Relaxed structures: Pnma Ca2SiO4(100) on R-3m RbTbSe2(10-11)

2 cells of Ca2SiO4(100) on 2 of RbTbSe2(10-11), with [011] along [01-1-1]; the film is strained by +0.8% and −2.3% in the plane and +0.9% along its normal. The learned potential PET-MAD placed the film on the substrate, for up to three pairs of terminations. DFT then relaxed up to 6 Å on each side of the interface, with the rest of the substrate held and the rest of the film rigid, and the same atoms of each slab alone.

The strained slab of Pnma Ca2SiO4(100) alone (32 Ca, 64 O and 16 Si atoms), relaxed in r2SCAN+rVV10:
112
Lattice="-2.1075 7.993 0 -8.4301 0 0 0 0 34.56" pbc="T T F"
Ca -4.996 3.46 6.685
Ca -10.264 7.457 6.685
O -0.778 1.307 7.06
O -2.93 2.993 7.078
O -6.047 5.302 7.06
O -8.198 6.99 7.078
Si -2.219 1.674 7.767
Si -7.488 5.671 7.767
O -3.23 0.429 7.919
O -8.499 4.425 7.92
O -5.773 2.538 8.434
O -2.612 6.535 8.433
Ca -8.024 2.411 8.841
Ca -4.863 6.407 8.84
Ca -5.313 0.357 8.861
Ca -2.152 4.354 8.86
O -1.785 2.199 9.29
O -7.053 6.196 9.29
O -7.495 0.347 9.862
O -4.334 4.343 9.862
Si -5.344 3.08 9.958
Si -2.183 7.076 9.958
O -4.72 1.756 10.688
O -6.787 3.343 10.68
O -1.559 5.753 10.688
O -3.626 7.339 10.68
Ca -2.503 1.347 11.294
Ca -7.772 5.344 11.294
Ca -6.725 1.335 11.982
Ca -3.564 5.331 11.982
O -0.515 1.735 12.637
O -2.58 3.335 12.632
O -5.784 5.732 12.637
O -7.849 7.332 12.632
O -3.295 0.348 13.395
Si -1.138 3.069 13.373
O -8.564 4.345 13.395
Si -6.407 7.066 13.373
O -6.069 2.147 14.023
O -2.908 6.144 14.023
Ca -1.167 0.359 14.459
Ca -3.803 2.357 14.463
Ca -6.436 4.356 14.459
Ca -9.071 6.354 14.463
O -1.538 2.569 14.898
O -6.807 6.565 14.898
O -7.475 0.372 15.525
Si -6.47 1.647 15.549
O -4.313 4.369 15.525
Si -3.308 5.643 15.549
O -5.028 1.378 16.289
O -7.091 2.982 16.283
O -1.867 5.375 16.289
O -3.93 6.978 16.283
Ca -9.31 3.377 16.938
Ca -6.149 7.374 16.938
Ca -5.097 3.378 17.622
Ca -10.366 7.375 17.622
O -0.813 1.378 18.271
O -2.877 2.979 18.273
O -6.082 5.375 18.271
O -8.146 6.976 18.273
O -3.261 0.372 19.034
Si -2.255 1.646 19.011
O -8.53 4.368 19.034
Si -7.524 5.643 19.011
O -5.758 2.57 19.662
O -2.596 6.566 19.662
Ca -5.388 0.36 20.097
Ca -8.022 2.358 20.101
Ca -2.226 4.356 20.097
Ca -4.861 6.354 20.101
O -1.857 2.148 20.537
O -7.126 6.145 20.537
O -7.511 0.347 21.164
Si -5.355 3.069 21.187
O -4.35 4.344 21.164
Si -2.194 7.066 21.187
O -4.732 1.734 21.921
O -6.795 3.337 21.93
O -1.571 5.73 21.921
O -3.634 7.333 21.93
Ca -2.512 1.337 22.578
Ca -7.781 5.334 22.578
Ca -6.716 1.349 23.27
Ca -3.555 5.346 23.27
O -0.505 1.759 23.868
O -2.571 3.342 23.875
O -5.774 5.755 23.868
O -7.84 7.338 23.875
Si -1.129 3.081 24.597
Si -6.398 7.077 24.597
O -3.282 0.348 24.69
O -8.551 4.344 24.69
O -6.003 2.199 25.269
O -2.842 6.196 25.269
Ca -1.098 0.36 25.696
Ca -3.81 2.414 25.716
Ca -6.366 4.356 25.696
Ca -9.078 6.41 25.716
O -1.556 2.542 26.123
O -6.825 6.539 26.123
O -7.444 0.434 26.639
O -4.282 4.43 26.639
Si -6.434 1.678 26.794
Si -3.273 5.675 26.794
O -4.991 1.313 27.497
O -7.144 2.998 27.48
O -1.83 5.31 27.497
O -3.982 6.995 27.48
Ca -9.213 3.461 27.884
Ca -6.051 7.458 27.884
